Relaxed structures: R-3m CaCN2(01-12) on R-3m CdCN2(01-12)

1 cell of CaCN2(01-12) on 1 of CdCN2(01-12), with [2-1-10] along [2-1-10]; the film is strained by −2.0% and −3.7% in the plane and +4.2% along its normal. The learned potential PET-MAD placed the film on the substrate, for up to three pairs of terminations. DFT then relaxed up to 6 Å on each side of the interface, with the rest of the substrate held and the rest of the film rigid, and the same atoms of each slab alone.

The interface (14 C, 7 Ca, 7 Cd and 28 N atoms), relaxed in r2SCAN+rVV10:
56
Lattice="3.5329 0 0 0 5.2726 0 0 0 51.84" pbc="T T F"
N 1.77 1.879 6.568
C 1.769 0.704 6.88
Cd 0.003 3.27 6.967
N 1.769 4.783 7.217
N 3.532 3.132 9.319
C 0 1.978 9.727
Cd 1.765 4.621 9.656
N 0.001 0.822 10.134
N 1.766 4.309 12.017
Cd 0 0.538 12.492
C 1.766 3.175 12.492
N 1.766 2.04 12.968
N 0 0.22 14.838
Cd 1.766 1.722 15.314
C 0 4.358 15.314
N 0 3.224 15.79
N 1.766 1.403 17.659
C 1.766 0.269 18.135
Cd 0 2.905 18.135
N 1.766 4.407 18.611
N 0 2.608 20.478
Cd 1.767 4.114 20.942
C 0 1.476 20.952
N 0 0.343 21.426
N 1.767 3.814 23.278
Cd 0.001 0.03 23.76
C 1.767 2.682 23.755
N 1.767 1.557 24.245
N 0.001 4.916 26.098
Ca 1.767 1.182 26.643
C 0.001 3.823 26.653
N 0.001 2.74 27.227
N 1.767 0.77 29.057
Ca 0.001 2.333 29.631
C 1.767 4.971 29.651
N 1.768 3.895 30.244
N 0.001 1.858 32.006
C 0.002 0.815 32.643
Ca 1.768 3.45 32.641
N 0.004 5.044 33.281
N 1.767 3.083 35.048
C 1.769 2.04 35.685
Ca 0.001 4.675 35.683
N 1.771 0.997 36.323
N 0.001 4.309 38.09
Ca 1.768 0.628 38.725
C 0.002 3.265 38.728
N 0.004 2.222 39.365
N 1.767 0.18 41.134
C 1.766 4.372 41.709
Ca 0.001 1.732 41.765
N 1.768 3.296 42.288
N 0.002 1.4 44.238
C 0.003 0.27 44.743
Ca 1.769 2.978 44.664
N 0.001 4.431 45.23

The strained slab of R-3m CaCN2(01-12) alone (7 C, 7 Ca and 14 N atoms), relaxed in r2SCAN+rVV10:
28
Lattice="3.5329 0 0 0 5.2726 0 0 0 33.6" pbc="T T F"
N 0.003 4.965 7.292
Ca 1.77 1.141 7.832
C 0.003 3.85 7.778
N 0.003 2.714 8.272
N 1.769 0.837 10.204
Ca 0.003 2.401 10.73
C 1.769 5.029 10.783
N 1.769 3.946 11.357
N 0.002 1.913 13.12
C 0.004 0.87 13.757
Ca 1.769 3.504 13.755
N 0.006 5.099 14.395
N 1.769 3.138 16.162
C 1.77 2.095 16.799
Ca 0.003 4.73 16.797
N 1.772 1.052 17.437
N 0.002 4.363 19.204
Ca 1.769 0.682 19.839
C 0.004 3.32 19.842
N 0.006 2.277 20.479
N 1.768 0.235 22.248
C 1.768 4.427 22.823
Ca 0.002 1.786 22.879
N 1.77 3.35 23.402
N 0.004 1.455 25.352
Ca 1.77 3.033 25.778
C 0.005 0.324 25.857
N 0.003 4.485 26.344
